Relaxed structures from a DFT study of a Si vacancy near the interface of Si4O5N2 on Si(001)

They can include metastable forms and reference structures, such as a clean host or a free molecule. Learned potentials proposed many of the starting structures, and made any amorphous part.

A periodic cell (H6N22O54Si153, charge -1, net moment 1 μB), relaxed in r2SCAN:
235
Lattice="11.5491 0 0 0 11.5491 0 -0.5436 -0.5228 28.8671" pbc="T T T"
O 10.881 7.313 0.19
O 0.473 11.217 0.167
O 3.273 11.273 0.236
Si 10.397 11.393 0.409
Si 9.302 3.831 0.528
Si 4.906 11.31 0.602
Si 2.163 3.54 0.68
O 5.227 6.025 0.654
Si 4.646 7.536 0.717
Si 5.155 3.156 0.863
Si 9.429 7.46 1.041
Si 2.328 7.568 1.071
Si 1.858 11.305 1.069
Si 9.765 1.769 1.633
O 5.647 8.125 1.862
Si 9.528 9.645 1.945
Si 5.481 5.131 2.046
Si 1.812 5.505 2.061
Si 5.641 1.35 2.153
Si 1.827 1.78 2.22
Si 9.378 5.476 2.226
Si 5.537 9.739 2.256
Si 1.826 9.423 2.4
Si 11.338 1.836 3.401
Si 11.4 5.55 3.435
Si 7.595 9.942 3.38
Si 3.756 1.686 3.537
Si 7.412 5.371 3.468
Si 3.677 5.527 3.528
Si 11.319 9.47 3.505
Si 3.709 9.579 3.744
Si 7.507 7.608 4.675
Si 7.501 0.424 4.783
Si 11.344 7.506 4.802
Si 11.321 11.454 4.795
Si 7.518 3.317 4.903
Si 3.72 3.623 4.896
Si 11.366 3.684 4.859
Si 3.714 7.511 4.862
Si 3.626 -0.074 5.04
Si 9.393 7.546 6.128
Si 1.647 -0.103 6.241
Si 5.645 -0.045 6.213
Si 9.393 -0.025 6.162
Si 1.756 3.665 6.215
Si 9.437 3.683 6.23
Si 1.738 7.539 6.167
Si 5.658 7.564 6.169
Si 5.629 3.655 6.27
Si 9.42 5.649 7.548
Si 1.701 9.484 7.518
Si 5.627 9.515 7.511
Si 9.406 9.522 7.468
Si 1.715 1.781 7.619
Si 9.485 1.793 7.637
Si 1.744 5.625 7.554
Si 5.643 5.643 7.555
Si 5.585 1.777 7.662
Si 3.651 9.515 8.845
Si 3.688 5.646 8.911
Si 11.361 5.643 8.922
Si 7.526 9.508 8.9
Si 11.335 9.509 8.872
Si -0.164 1.782 9.002
Si 3.647 1.76 8.963
Si 7.532 1.769 8.966
Si 7.529 5.639 8.951
Si 3.655 7.616 10.239
Si -0.171 -0.167 10.326
Si 3.647 -0.173 10.296
Si 7.518 -0.154 10.331
Si -0.173 3.716 10.308
Si 3.669 3.698 10.274
Si 7.516 3.695 10.289
Si -0.183 7.61 10.254
Si 7.523 7.598 10.273
Si 5.588 3.699 11.637
Si 9.434 3.659 11.626
Si 1.74 7.583 11.643
Si 9.457 7.618 11.621
Si 5.574 7.672 11.605
Si 1.759 -0.176 11.705
Si 5.557 -0.155 11.67
Si 9.453 -0.151 11.689
Si 1.765 3.681 11.655
Si 9.473 5.63 12.846
Si 5.529 5.711 12.853
Si 5.555 1.768 13.021
Si 1.746 5.614 12.967
Si 1.741 1.764 13.064
Si 9.439 1.769 13.059
Si 1.8 9.465 13.095
Si 5.608 9.529 13.117
Si 9.444 9.499 13.08
Si 7.508 5.787 14.048
Si -0.222 5.454 14.255
Si 3.686 5.69 14.316
Si -0.19 1.716 14.447
Si 7.475 1.733 14.386
Si 3.668 1.82 14.443
Si -0.159 9.423 14.408
Si 3.71 9.463 14.539
Si 7.551 9.629 14.52
Si 7.324 3.868 15.291
Si -0.134 7.372 15.542
Si 7.522 7.556 15.603
Si -0.192 -0.232 15.817
Si 3.729 -0.094 15.825
Si -0.27 3.622 15.839
Si 3.604 3.818 15.751
Si 3.729 7.482 15.89
Si 7.614 -0.01 16.063
Si 9.061 3.865 16.756
Si 5.617 4.45 16.807
Si 9.479 7.089 16.788
Si 1.677 6.883 16.939
Si 1.74 0.177 17.034
Si 5.774 6.802 16.96
H 1.722 1.675 17.053
Si 1.696 4.376 17.073
Si 5.574 -0.041 17.32
N 9.281 5.432 17.423
Si 9.673 -0.04 17.485
O 8.298 2.764 17.789
O 1.358 7.843 18.244
O 5.355 10.11 18.22
N 5.645 1.343 18.442
O 6.034 3.953 18.356
N 9.766 7.636 18.429
O 10.236 1.116 18.541
O 6.277 6.973 18.52
O 9.461 10.236 18.474
Si 6.896 2.599 18.616
O 1.976 3.71 18.558
Si 9.695 6.007 18.959
Si 1.837 -0.056 19.369
Si 9.376 8.937 19.435
O 11.127 5.443 19.471
N 3.554 -0.106 19.626
O 3.405 8.665 19.573
Si 4.42 9.937 19.563
Si 1.796 8.372 19.701
Si 4.535 1.318 19.806
Si 7.13 7.056 19.9
Si 10.861 1.322 20.044
N 1.039 1.486 19.96
Si 1.917 3.037 20.038
N 7.789 8.661 20.027
O 7.4 2.313 20.119
N 8.478 5.919 20.133
N 1.176 9.989 20.062
N 3.479 2.524 20.58
O 1.346 7.1 20.694
O 7.55 -0.309 20.821
Si 0.435 5.697 20.834
O 10.362 9.028 20.776
O 5.402 9.701 20.824
O 10.598 -0.004 20.922
O 10.138 2.505 20.892
H 6.133 6.827 20.945
O 1.318 4.29 20.982
Si 7.006 9.737 21.087
Si 7.044 1.18 21.248
Si -0.109 10.194 21.194
N 5.363 1.158 21.358
Si 9.004 5.643 21.744
N 10.739 5.857 22.043
H 2.895 0.523 22.094
Si 3.873 1.613 22.088
O 8.608 4.151 22.227
Si 9.251 2.674 22.266
O 8.001 1.646 22.464
O 8.088 6.698 22.559
O 7.302 9.264 22.618
O 0.543 10.366 22.676
Si 7.218 7.809 23.336
O 5.633 7.414 23.379
O 10.192 2.461 23.551
O 3.936 2.055 23.654
Si 10.951 6.141 23.738
H 1.178 4.633 23.792
O 10.819 7.725 24.087
Si 1.014 10.888 24.17
N 0.849 5.432 24.319
O 3.224 8.078 24.339
O 2.523 -0.07 24.37
H 7.073 4.359 24.369
O 9.623 5.527 24.464
O 0.066 0.564 24.611
Si 4.701 7.496 24.705
Si 3.58 1.043 24.929
Si 10.503 1.68 24.933
N 7.828 7.743 24.931
N 0.881 9.485 25.131
N 7.098 4.943 25.193
Si 8.37 6.081 25.342
Si 10.906 8.756 25.346
O 4.921 0.28 25.411
O 4.589 6.01 25.383
O 9.786 9.918 25.353
Si 2.197 8.496 25.548
O 9.215 0.929 25.566
N 5.371 8.602 25.835
O 11.042 2.795 25.958
Si 1.333 5.543 25.979
Si 7.049 8.829 26.045
N 7.269 10.55 25.999
O 3.018 1.95 26.141
Si 5.718 5.129 26.193
O 1.786 7.074 26.205
Si 8.903 11.01 26.188
O 2.451 4.459 26.417
Si 5.932 -0.083 26.653
O 10.86 7.943 26.738
O 2.962 9.355 26.664
N 5.074 3.667 26.824
Si 3.382 3.279 27.046
N -0.017 5.278 27.015
N 8.858 6.177 26.96
Si 4.455 9.085 27.2
O 6.497 1.301 27.284
Si -0.425 3.636 27.336
O 6.284 6.038 27.423
Si 10.443 6.536 27.452
O 7.441 8.389 27.564
O 9.27 10.967 27.761
N 5.098 10.536 27.867
Si 6.037 2.721 27.968
Si 7.609 6.803 27.969
O 9.775 3.63 28.178
O 4.378 7.864 28.242
O 0.64 2.861 28.254
O 7.366 3.438 28.546
H 1.267 7.259 28.572
N 3.15 2.963 28.746

A periodic cell (H6N22O54Si153), relaxed in r2SCAN:
235
Lattice="11.5491 0 0 0 11.5491 0 -0.5436 -0.5228 28.8671" pbc="T T T"
O 0.493 11.137 0.121
O 10.886 7.326 0.175
O 3.28 11.227 0.224
Si 10.428 11.354 0.381
Si 9.326 3.868 0.497
O 5.227 6.033 0.645
Si 4.91 11.254 0.577
Si 2.141 3.58 0.658
Si 4.646 7.543 0.7
Si 5.111 3.217 0.827
Si 9.432 7.472 1.018
Si 1.859 11.26 1.043
Si 2.327 7.574 1.055
Si 9.986 1.808 1.58
O 5.645 8.12 1.856
Si 9.53 9.649 1.945
Si 5.479 5.156 2.047
Si 5.428 1.385 2.113
Si 1.808 5.52 2.059
Si 1.801 1.772 2.151
Si 9.387 5.492 2.214
Si 5.545 9.727 2.262
Si 1.828 9.411 2.406
Si 11.4 5.558 3.432
Si 7.602 9.938 3.388
Si 11.342 1.827 3.471
Si 7.416 5.388 3.455
Si 3.672 5.544 3.523
Si 11.321 9.464 3.501
Si 3.677 1.696 3.614
Si 3.711 9.578 3.743
Si 7.506 7.618 4.681
Si 7.511 0.384 4.825
Si 11.34 7.505 4.807
Si 11.331 11.423 4.818
Si 7.506 3.343 4.894
Si 3.692 3.659 4.916
Si 11.364 3.707 4.875
Si 3.71 7.516 4.869
Si 3.617 11.452 5.067
Si 9.391 7.55 6.133
Si 5.641 -0.052 6.234
Si 9.404 -0.033 6.187
Si 1.741 3.679 6.243
Si 9.425 3.681 6.232
Si 1.733 7.543 6.172
Si 5.654 7.565 6.173
Si 1.645 -0.111 6.271
Si 5.62 3.651 6.267
Si 1.695 9.475 7.538
Si 5.62 9.508 7.527
Si 9.406 9.514 7.487
Si 1.71 1.785 7.631
Si 9.481 1.797 7.644
Si 1.736 5.638 7.571
Si 5.638 5.643 7.555
Si 9.41 5.651 7.551
Si 5.581 1.779 7.668
Si 3.685 5.647 8.916
Si 11.35 5.647 8.929
Si 3.646 9.512 8.858
Si 7.521 9.508 8.91
Si 11.331 9.507 8.889
Si -0.17 1.786 9.011
Si 3.643 1.762 8.97
Si 7.526 1.77 8.971
Si 7.522 5.638 8.954
Si 3.653 7.614 10.248
Si -0.177 -0.164 10.334
Si 3.643 -0.171 10.301
Si 7.513 -0.152 10.336
Si -0.179 3.72 10.314
Si 3.666 3.701 10.279
Si 7.511 3.697 10.292
Si -0.191 7.609 10.265
Si 7.517 7.596 10.278
Si 5.585 3.701 11.64
Si 9.428 3.661 11.629
Si 1.735 7.581 11.649
Si 9.449 7.62 11.628
Si 5.57 7.673 11.611
Si 1.755 -0.173 11.708
Si 5.552 -0.153 11.673
Si 9.447 -0.148 11.694
Si 1.761 3.683 11.657
Si 9.467 5.631 12.849
Si 5.524 5.712 12.855
Si 5.551 1.77 13.022
Si 1.742 5.614 12.971
Si 1.736 1.767 13.066
Si 9.434 1.772 13.062
Si 1.796 9.466 13.095
Si 5.604 9.532 13.119
Si 9.438 9.502 13.082
Si 7.503 5.79 14.05
Si -0.227 5.455 14.255
Si 3.682 5.692 14.316
Si -0.194 1.719 14.446
Si 7.47 1.736 14.386
Si 3.664 1.824 14.443
Si -0.163 9.426 14.405
Si 3.705 9.467 14.539
Si 7.545 9.634 14.521
Si 7.317 3.871 15.29
Si -0.138 7.375 15.537
Si 7.516 7.561 15.601
Si 3.6 3.821 15.749
Si -0.194 -0.23 15.812
Si 3.726 -0.09 15.822
Si -0.275 3.624 15.838
Si 3.723 7.485 15.887
Si 7.611 -0.005 16.061
Si 9.056 3.868 16.751
Si 5.612 4.454 16.805
Si 9.474 7.094 16.781
Si 1.671 6.887 16.934
Si 1.737 0.183 17.028
H 1.717 1.682 17.039
Si 5.767 6.807 16.957
Si 1.691 4.381 17.069
Si 5.571 -0.036 17.317
N 9.276 5.437 17.413
Si 9.67 -0.036 17.478
O 8.294 2.767 17.783
O 1.353 7.85 18.235
O 5.353 10.114 18.214
N 5.643 1.349 18.436
O 6.031 3.959 18.352
N 9.763 7.64 18.42
O 10.236 1.121 18.53
O 6.267 6.979 18.515
O 9.457 10.24 18.465
Si 6.893 2.605 18.612
O 1.973 3.716 18.552
Si 9.692 6.011 18.949
Si 1.835 -0.049 19.363
Si 9.373 8.941 19.427
O 11.124 5.446 19.458
N 3.551 -0.1 19.619
O 3.402 8.67 19.564
Si 4.416 9.941 19.556
Si 1.793 8.378 19.691
Si 4.532 1.323 19.799
Si 7.125 7.061 19.892
Si 10.859 1.328 20.034
N 1.037 1.492 19.952
Si 1.915 3.043 20.031
N 7.786 8.665 20.019
O 7.396 2.322 20.115
N 8.473 5.923 20.122
N 1.172 9.995 20.05
N 3.477 2.531 20.572
O 1.343 7.105 20.683
O 7.547 -0.302 20.808
Si 0.434 5.703 20.819
O 10.358 9.033 20.767
O 5.398 9.705 20.818
O 10.595 0.003 20.913
O 10.134 2.513 20.878
H 6.133 6.831 20.942
O 1.315 4.297 20.975
Si 7.003 9.745 21.074
Si 7.04 1.185 21.241
Si -0.113 10.2 21.18
N 5.36 1.162 21.352
Si 9.001 5.645 21.728
N 10.735 5.866 22.027
H 2.888 0.536 22.09
Si 3.871 1.623 22.078
O 8.606 4.157 22.222
Si 9.247 2.679 22.251
O 7.999 1.65 22.457
O 8.094 6.7 22.555
O 7.303 9.274 22.608
O 0.543 10.371 22.662
Si 7.222 7.817 23.318
O 5.639 7.414 23.364
O 10.19 2.465 23.535
O 3.938 2.065 23.647
Si 10.949 6.156 23.716
H 1.211 4.683 23.752
O 10.809 7.738 24.073
Si 1.018 10.895 24.149
N 0.852 5.455 24.297
O 3.227 8.083 24.324
O 2.526 -0.067 24.361
H 7.076 4.376 24.356
O 9.633 5.535 24.461
O 0.069 0.567 24.599
Si 4.704 7.502 24.684
Si 3.581 1.049 24.912
Si 10.511 1.688 24.912
N 7.833 7.755 24.917
N 0.884 9.494 25.116
N 7.106 4.952 25.186
Si 8.376 6.095 25.324
Si 10.909 8.769 25.328
O 9.79 9.932 25.348
O 4.92 0.288 25.407
O 4.594 6.021 25.377
Si 2.199 8.506 25.529
O 9.227 0.948 25.573
N 5.378 8.61 25.815
O -0.479 2.805 25.928
Si 1.333 5.562 25.951
Si 7.056 8.841 26.025
N 7.274 10.565 25.99
O 3.022 1.955 26.132
Si 5.726 5.142 26.179
O 1.792 7.087 26.2
Si 8.908 11.026 26.176
O 2.448 4.47 26.38
Si 5.934 -0.076 26.639
O 2.969 9.364 26.645
O 10.864 7.962 26.727
N 5.078 3.678 26.814
N 8.86 6.196 26.946
Si 3.379 3.298 27.009
N -0.015 5.296 26.995
Si 4.46 9.085 27.172
O 6.491 1.303 27.293
Si -0.437 3.657 27.295
O 6.288 6.039 27.423
Si 10.445 6.556 27.432
O 7.437 8.404 27.551
O 9.265 10.979 27.759
Si 7.611 6.819 27.949
N 5.105 10.534 27.856
Si 6.027 2.726 27.958
O 9.731 3.646 28.093
O 4.384 7.878 28.234
O 0.587 2.884 28.265
O 7.346 3.408 28.602
H 1.262 7.277 28.561
N 3.12 3.011 28.714

A periodic cell (H6N22O54Si153, charge +1, net moment 1 μB), relaxed in r2SCAN:
235
Lattice="11.5491 0 0 0 11.5491 0 -0.5436 -0.5228 28.8671" pbc="T T T"
O 0.541 11.223 0.149
O 10.92 7.296 0.155
O 3.379 11.333 0.328
Si 10.46 11.383 0.363
Si 9.334 3.85 0.525
O 5.141 5.989 0.594
Si 4.578 7.508 0.649
Si 5.012 11.228 0.628
Si 2.199 3.536 0.655
Si 5.222 3.185 0.868
Si 9.473 7.45 0.99
Si 2.274 7.572 0.998
Si 1.909 11.307 1.077
Si 9.861 1.774 1.59
O 5.536 8.033 1.864
Si 9.581 9.616 1.901
Si 5.448 5.185 2.025
Si 1.794 5.514 2.012
Si 1.839 1.79 2.206
Si 9.392 5.502 2.216
Si 5.575 1.366 2.273
Si 5.536 9.634 2.274
Si 1.836 9.405 2.369
Si 7.623 9.727 3.318
Si 11.358 1.842 3.413
Si 7.382 5.601 3.38
Si 11.404 5.57 3.418
Si 3.638 5.556 3.502
Si 11.335 9.47 3.482
Si 3.706 1.701 3.627
Si 3.691 9.565 3.739
Si 7.394 0.031 4.732
Si 7.499 7.659 4.691
Si 11.362 3.712 4.838
Si 11.346 7.516 4.79
Si 11.307 11.447 4.772
Si 3.648 3.681 4.902
Si 3.682 7.512 4.865
Si 7.45 3.908 4.996
Si 3.558 11.442 5.055
Si 9.357 -0.008 6.094
Si 9.394 7.569 6.115
Si 5.57 -0.09 6.219
Si 1.71 3.687 6.24
Si 9.441 3.722 6.207
Si 1.715 7.548 6.176
Si 5.625 7.577 6.163
Si 1.594 -0.108 6.261
Si 5.541 3.694 6.28
Si 1.666 9.483 7.532
Si 5.578 9.496 7.543
Si 9.37 9.545 7.452
Si 1.687 1.788 7.615
Si 5.583 1.775 7.625
Si 9.418 1.807 7.584
Si 1.714 5.644 7.569
Si 5.611 5.686 7.579
Si 9.4 5.691 7.555
Si 3.634 1.766 8.936
Si 3.65 5.658 8.928
Si 11.338 5.657 8.934
Si 3.607 9.517 8.865
Si 7.5 9.518 8.893
Si 11.297 9.528 8.871
Si 7.504 1.778 8.955
Si 11.334 1.792 8.965
Si 7.509 5.646 8.952
Si 3.628 -0.155 10.291
Si 7.494 -0.144 10.324
Si 11.342 -0.145 10.313
Si 3.653 3.697 10.265
Si 7.494 3.701 10.284
Si 11.342 3.715 10.294
Si 3.627 7.624 10.256
Si 7.5 7.61 10.272
Si 11.328 7.627 10.256
Si 1.74 3.678 11.637
Si 5.569 3.704 11.632
Si 9.41 3.662 11.623
Si 1.707 7.59 11.648
Si 9.43 7.626 11.627
Si 5.553 7.681 11.607
Si 1.733 -0.158 11.69
Si 5.537 -0.146 11.666
Si 9.427 -0.141 11.685
Si 9.453 5.634 12.844
Si 5.511 5.716 12.846
Si 5.541 1.775 13.019
Si 1.723 5.611 12.956
Si 1.722 1.771 13.059
Si 9.42 1.775 13.058
Si 1.777 9.48 13.084
Si 5.591 9.539 13.115
Si 9.422 9.51 13.078
Si 7.489 5.793 14.047
Si -0.24 5.454 14.25
Si 3.667 5.694 14.305
Si -0.205 1.719 14.443
Si 7.459 1.737 14.385
Si 3.652 1.824 14.437
Si -0.178 9.431 14.402
Si 3.691 9.47 14.532
Si 7.532 9.637 14.521
Si 7.31 3.873 15.287
Si -0.145 7.376 15.53
Si 7.509 7.562 15.599
Si 3.593 3.824 15.742
Si -0.199 -0.228 15.812
Si 3.72 -0.088 15.819
Si -0.281 3.625 15.835
Si 3.716 7.484 15.88
Si 7.606 -0.004 16.06
Si 9.051 3.868 16.75
Si 5.607 4.452 16.804
Si 9.47 7.094 16.782
Si 1.665 6.888 16.933
Si 1.733 0.179 17.03
H 1.71 1.678 17.035
Si 5.765 6.806 16.96
Si 1.689 4.379 17.07
Si 5.568 -0.038 17.317
N 9.275 5.436 17.411
Si 9.669 -0.037 17.483
O 8.29 2.763 17.775
O 1.351 7.854 18.23
O 5.353 10.109 18.205
O 6.028 3.953 18.346
N 5.643 1.344 18.434
N 9.766 7.638 18.418
O 10.238 1.119 18.531
O 1.98 3.705 18.545
O 6.275 6.972 18.515
O 9.456 10.236 18.463
Si 6.892 2.599 18.611
Si 9.699 6.008 18.948
Si 1.841 -0.056 19.368
O 11.134 5.442 19.45
Si 9.378 8.938 19.429
N 3.556 -0.107 19.618
O 3.407 8.663 19.554
Si 4.421 9.934 19.553
Si 1.798 8.374 19.689
Si 4.537 1.316 19.803
N 1.045 1.486 19.95
Si 7.134 7.053 19.894
Si 10.867 1.324 20.035
Si 1.925 3.035 20.029
N 7.792 8.658 20.02
O 7.401 2.314 20.111
N 8.486 5.917 20.125
N 1.18 9.99 20.058
N 3.485 2.523 20.576
O 1.353 7.098 20.676
O 7.554 -0.31 20.812
Si 0.446 5.694 20.811
O 10.365 9.029 20.767
O 5.404 9.697 20.813
O 10.603 -0.002 20.915
O 10.144 2.51 20.878
H 6.142 6.82 20.944
O 1.329 4.292 20.967
Si 7.008 9.737 21.076
Si 7.05 1.179 21.241
Si -0.107 10.196 21.187
N 5.368 1.154 21.353
Si 9.019 5.635 21.731
N 10.756 5.846 22.028
H 2.893 0.534 22.098
Si 3.882 1.615 22.084
O 8.62 4.15 22.228
Si 9.261 2.671 22.254
O 8.011 1.644 22.456
O 8.111 6.688 22.561
O 7.307 9.261 22.61
O 0.545 10.37 22.673
Si 7.235 7.804 23.319
O 5.652 7.4 23.377
O 10.21 2.454 23.536
O 3.963 2.045 23.658
H 1.304 4.715 23.732
Si 10.983 6.129 23.717
O 10.843 7.716 24.059
Si 1.032 10.888 24.16
H 7.077 4.365 24.348
N 0.887 5.431 24.312
O 3.247 8.082 24.346
O 2.545 -0.082 24.373
O 9.664 5.518 24.464
O 0.094 0.565 24.623
Si 4.721 7.492 24.697
Si 3.601 1.033 24.922
Si 10.518 1.677 24.913
N 7.849 7.735 24.92
N 0.902 9.482 25.125
N 7.12 4.934 25.184
Si 8.396 6.072 25.314
Si 10.929 8.746 25.311
O 9.806 9.906 25.321
O 4.937 0.27 25.433
O 4.61 6.009 25.393
O 9.227 0.924 25.545
Si 2.218 8.502 25.549
N 5.395 8.603 25.828
O 11.028 2.787 25.962
Si 1.378 5.544 25.965
Si 7.077 8.821 26.029
N 7.299 10.542 25.999
O 3.044 1.939 26.146
Si 5.745 5.126 26.184
O 1.83 7.074 26.22
Si 8.935 11.002 26.153
O 2.49 4.46 26.444
Si 5.97 -0.09 26.647
O 10.875 7.934 26.708
O 2.981 9.371 26.672
N 5.109 3.655 26.829
N 8.879 6.157 26.94
Si 3.417 3.263 27.039
N 0.02 5.274 26.994
Si 4.479 9.091 27.179
O 6.536 1.284 27.302
Si -0.384 3.637 27.319
O 6.302 6.019 27.435
Si 10.468 6.524 27.411
O 7.465 8.38 27.553
O 9.327 10.957 27.73
Si 6.086 2.718 27.946
Si 7.635 6.793 27.939
N 5.149 10.526 27.885
O 0.704 2.851 28.215
O 9.861 3.662 28.239
O 4.402 7.883 28.241
O 7.418 3.433 28.522
H 1.208 7.309 28.516
N 3.206 2.918 28.762

A periodic cell (H6N22O54Si153, charge +1, net moment 1 μB), relaxed in r2SCAN:
235
Lattice="11.5491 0 0 0 11.5491 0 -0.5436 -0.5228 28.8671" pbc="T T T"
O 10.889 7.319 0.171
O 0.494 11.206 0.17
O 3.305 11.255 0.27
Si 10.414 11.378 0.387
Si 9.314 3.857 0.505
O 5.228 6.028 0.647
Si 4.94 11.235 0.58
Si 2.161 3.566 0.655
Si 4.643 7.538 0.694
Si 5.139 3.238 0.81
Si 9.436 7.464 1.008
Si 2.325 7.57 1.045
Si 1.871 11.288 1.072
Si 9.851 1.789 1.598
O 5.635 8.109 1.862
Si 9.539 9.638 1.936
Si 5.407 1.403 2.111
Si 5.49 5.17 2.056
Si 1.805 5.517 2.056
Si 1.836 1.787 2.199
Si 9.384 5.492 2.213
Si 5.551 9.707 2.284
Si 1.826 9.404 2.403
Si 11.348 1.834 3.421
Si 11.398 5.556 3.428
Si 7.616 9.91 3.387
Si 7.42 5.419 3.458
Si 3.667 5.539 3.519
Si 11.319 9.468 3.501
Si 3.689 1.699 3.643
Si 3.701 9.573 3.747
Si 7.508 7.63 4.687
Si 7.51 0.329 4.831
Si 11.347 7.505 4.804
Si 11.331 11.441 4.8
Si 7.496 3.4 4.894
Si 3.695 3.671 4.934
Si 11.363 3.696 4.859
Si 3.709 7.51 4.874
Si 3.621 11.442 5.081
Si 9.396 7.552 6.129
Si 5.642 -0.066 6.245
Si 9.416 -0.036 6.182
Si 1.733 3.678 6.239
Si 9.431 3.68 6.221
Si 1.732 7.541 6.174
Si 5.654 7.568 6.175
Si 1.638 -0.111 6.267
Si 5.619 3.66 6.279
Si 9.411 5.65 7.543
Si 1.697 9.476 7.538
Si 5.618 9.502 7.539
Si 9.409 9.512 7.485
Si 1.711 1.785 7.628
Si 9.476 1.798 7.636
Si 1.734 5.635 7.57
Si 5.637 5.651 7.562
Si 5.582 1.778 7.667
Si 3.681 5.648 8.918
Si 11.348 5.646 8.926
Si 3.643 9.509 8.864
Si 7.525 9.503 8.909
Si 11.331 9.506 8.887
Si 3.643 1.76 8.968
Si 7.529 1.766 8.968
Si 11.377 1.783 9.004
Si 7.526 5.638 8.951
Si -0.176 -0.165 10.328
Si 3.644 -0.169 10.302
Si 7.515 -0.154 10.333
Si -0.179 3.717 10.306
Si 3.665 3.701 10.276
Si 7.511 3.696 10.287
Si -0.191 7.606 10.262
Si 3.649 7.612 10.251
Si 7.519 7.594 10.277
Si 5.586 3.699 11.637
Si 9.429 3.657 11.625
Si 9.45 7.617 11.627
Si 5.571 7.671 11.61
Si 1.754 -0.173 11.708
Si 5.556 -0.155 11.674
Si 9.449 -0.152 11.69
Si 1.759 3.68 11.655
Si 1.733 7.579 11.652
Si 9.468 5.627 12.845
Si 5.521 5.71 12.851
Si 5.553 1.771 13.021
Si 1.74 5.611 12.968
Si 1.738 1.765 13.063
Si 9.436 1.767 13.056
Si 1.797 9.465 13.094
Si 5.605 9.529 13.117
Si 9.44 9.499 13.08
Si 7.502 5.786 14.049
Si -0.228 5.449 14.256
Si 3.68 5.689 14.317
Si -0.193 1.713 14.448
Si 7.474 1.731 14.386
Si 3.665 1.82 14.445
Si -0.163 9.423 14.408
Si 3.706 9.465 14.54
Si 7.547 9.631 14.521
Si 7.316 3.866 15.287
Si -0.136 7.37 15.535
Si 7.517 7.556 15.597
Si 3.602 3.818 15.748
Si -0.19 -0.233 15.813
Si 3.728 -0.093 15.824
Si -0.271 3.62 15.836
Si 3.725 7.482 15.886
Si 7.614 -0.009 16.061
Si 9.056 3.862 16.754
Si 5.615 4.45 16.808
Si 9.476 7.088 16.783
Si 1.672 6.885 16.938
Si 1.74 0.179 17.033
H 1.716 1.677 17.035
Si 5.77 6.804 16.959
Si 1.695 4.377 17.074
Si 5.573 -0.038 17.322
N 9.278 5.431 17.411
Si 9.676 -0.04 17.484
O 8.295 2.761 17.78
O 1.354 7.852 18.232
O 5.355 10.11 18.21
O 6.036 3.955 18.35
N 5.645 1.345 18.436
N 9.764 7.635 18.418
O 10.24 1.119 18.529
O 6.273 6.975 18.513
O 9.46 10.233 18.462
Si 6.895 2.6 18.616
O 1.978 3.706 18.55
Si 9.694 6.006 18.951
Si 1.84 -0.054 19.37
Si 9.376 8.936 19.428
O 11.129 5.441 19.452
N 3.556 -0.105 19.618
O 3.405 8.665 19.558
Si 4.42 9.936 19.556
Si 1.797 8.375 19.693
Si 4.535 1.319 19.803
Si 7.128 7.057 19.894
Si 10.863 1.325 20.037
N 1.041 1.486 19.953
Si 1.919 3.037 20.034
N 7.789 8.66 20.017
O 7.4 2.317 20.116
N 8.475 5.916 20.121
N 1.177 9.991 20.055
N 3.481 2.526 20.574
O 1.347 7.1 20.678
O 7.55 -0.305 20.805
Si 0.438 5.697 20.816
O 10.362 9.027 20.765
O 5.403 9.7 20.816
O 10.597 -0.003 20.911
O 10.139 2.51 20.88
H 6.133 6.826 20.941
O 1.319 4.292 20.972
Si 7.007 9.742 21.073
Si 7.046 1.181 21.243
Si -0.111 10.196 21.183
N 5.365 1.157 21.354
Si 9.005 5.639 21.729
N 10.739 5.859 22.024
H 2.892 0.532 22.092
Si 3.876 1.618 22.081
O 8.61 4.152 22.224
Si 9.252 2.674 22.254
O 8.006 1.644 22.458
O 8.097 6.695 22.554
O 7.31 9.271 22.607
O 0.541 10.37 22.667
Si 7.227 7.814 23.315
O 5.641 7.417 23.362
O 10.197 2.46 23.538
O 3.945 2.057 23.651
H 1.23 4.69 23.747
Si 10.955 6.15 23.712
O 10.815 7.734 24.066
Si 1.018 10.891 24.154
H 7.075 4.377 24.343
N 0.857 5.453 24.298
O 3.228 8.088 24.329
O 2.53 -0.076 24.364
O 9.641 5.531 24.46
O 0.076 0.565 24.611
Si 4.705 7.503 24.678
Si 3.583 1.041 24.913
Si 10.512 1.683 24.915
N 7.836 7.748 24.916
N 0.885 9.49 25.121
N 7.108 4.948 25.177
Si 8.381 6.087 25.317
Si 10.91 8.76 25.322
O 9.791 9.923 25.341
O 4.922 0.279 25.414
O 4.593 6.021 25.37
Si 2.2 8.505 25.535
O 9.226 0.941 25.571
N 5.381 8.607 25.816
O 11.056 2.799 25.942
Si 1.338 5.559 25.951
Si 7.061 8.834 26.024
N 7.28 10.557 25.995
O 3.025 1.944 26.137
Si 5.727 5.143 26.166
O 1.8 7.083 26.207
Si 8.916 11.017 26.17
O 2.454 4.467 26.383
Si 5.944 -0.08 26.636
O 10.864 7.949 26.72
O 2.968 9.362 26.658
N 5.082 3.675 26.801
N 8.861 6.179 26.944
Si 3.386 3.293 26.998
N -0.006 5.287 27.001
Si 4.464 9.082 27.168
O 6.498 1.298 27.295
Si -0.423 3.648 27.307
O 6.284 6.036 27.417
Si 10.447 6.543 27.426
O 7.441 8.395 27.551
O 9.285 10.962 27.752
Si 6.045 2.734 27.931
Si 7.612 6.808 27.941
N 5.115 10.529 27.861
O 9.772 3.645 28.15
O 4.391 7.885 28.243
O 0.619 2.866 28.257
O 7.361 3.434 28.559
H 1.257 7.277 28.554
N 3.141 3.01 28.716
